Relaxed crystal structures

NbO(PO4) (Pna21), relaxed in r2SCAN:
{"group": "Pna2_1", "cell": {"a": 12.947, "b": 6.461, "c": 10.843}, "sites": [["Nb", "4a", 0.3787, 0.5019, 0], ["Nb", "4a", 0.248, 0.2577, 0.2503], ["P", "4a", 0.4977, 0.3465, 0.2534], ["P", "4a", 0.1844, 0.501, 0.5045], ["O", "4a", 0.4866, 0.4812, 0.1387], ["O", "4a", 0.51, 0.476, 0.3713], ["O", "4a", 0.4007, 0.2108, 0.2696], ["O", "4a", 0.5947, 0.2098, 0.2375], ["O", "4a", 0.222, 0.9585, 0.6299], ["O", "4a", 0.2195, 0.0449, 0.3781], ["O", "4a", 0.1173, 0.3101, 0.5292], ["O", "4a", 0.1168, 0.6921, 0.4815], ["O", "4a", 0.2535, 0.5419, 0.6174], ["O", "4a", 0.2507, 0.4614, 0.3892]]}

NbO(AsO4) (P212121), relaxed in r2SCAN:
{"group": "P2_12_12_1", "cell": {"a": 11.589, "b": 5.41, "c": 6.798}, "sites": [["Nb", "4a", 0.9412, 0.2643, 0.4083], ["As", "4a", 0.8454, 0.7791, 0.7173], ["O", "4a", 0.9853, 0.965, 0.2819], ["O", "4a", 0.8931, 0.5655, 0.5598], ["O", "4a", 0.8602, 0.064, 0.6269], ["O", "4a", 0.0849, 0.2513, 0.5675], ["O", "4a", 0.7949, 0.2751, 0.2607]]}

TaO(AsO4) (Cc), relaxed in r2SCAN:
{"group": "Cc", "cell": {"a": 7.692, "b": 7.551, "c": 7.664, "beta": 121.33}, "sites": [["Ta", "4a", 0.02, 0.246, 0.02], ["As", "4a", 0.2598, 0.3681, 0.7602], ["O", "4a", 0.0802, 0.5049, 0.0709], ["O", "4a", 0.154, 0.2381, 0.8558], ["O", "4a", 0.2623, 0.191, 0.2624], ["O", "4a", 0.3649, 0.2392, 0.6631], ["O", "4a", 0.441, 0.4927, 0.9514]]}

TaO(AsO4) (C2), relaxed in r2SCAN:
{"group": "C2", "cell": {"a": 9.379, "b": 3.939, "c": 9.384, "beta": 90}, "sites": [["Ta", "4c", 0.7487, 0, 0.7502], ["As", "2a", 0, 0.2143, 0], ["As", "2b", 0, 0.2089, 0.5], ["O", "4c", 0.7491, 0.466, 0.7507], ["O", "4c", 0.92, 0.9732, 0.8759], ["O", "4c", 0.8758, 0.9679, 0.58], ["O", "4c", 0.5796, 0.9505, 0.6239], ["O", "4c", 0.6238, 0.9564, 0.9204]]}

TaO(AsO4) (C2), relaxed in r2SCANh:
{"group": "I2", "cell": {"a": 6.669, "b": 3.926, "c": 6.604, "beta": 89.89}, "sites": [["Ta", "2a", 0, 0, 0], ["As", "2b", 0.5, 0.215, 0], ["O", "2a", 0, 0.4693, 0], ["O", "4c", 0.296, 0.9776, 0.0399], ["O", "4c", 0.9603, 0.9564, 0.2956]]}

TaO(AsO4) (P212121), relaxed in r2SCAN:
{"group": "P2_12_12_1", "cell": {"a": 11.585, "b": 5.411, "c": 6.8}, "sites": [["Ta", "4a", 0.941, 0.2614, 0.4091], ["As", "4a", 0.8455, 0.7768, 0.7176], ["O", "4a", 0.9859, 0.9655, 0.2807], ["O", "4a", 0.8922, 0.5619, 0.5614], ["O", "4a", 0.8607, 0.0611, 0.6259], ["O", "4a", 0.0846, 0.2509, 0.5677], ["O", "4a", 0.7948, 0.2741, 0.2617]]}
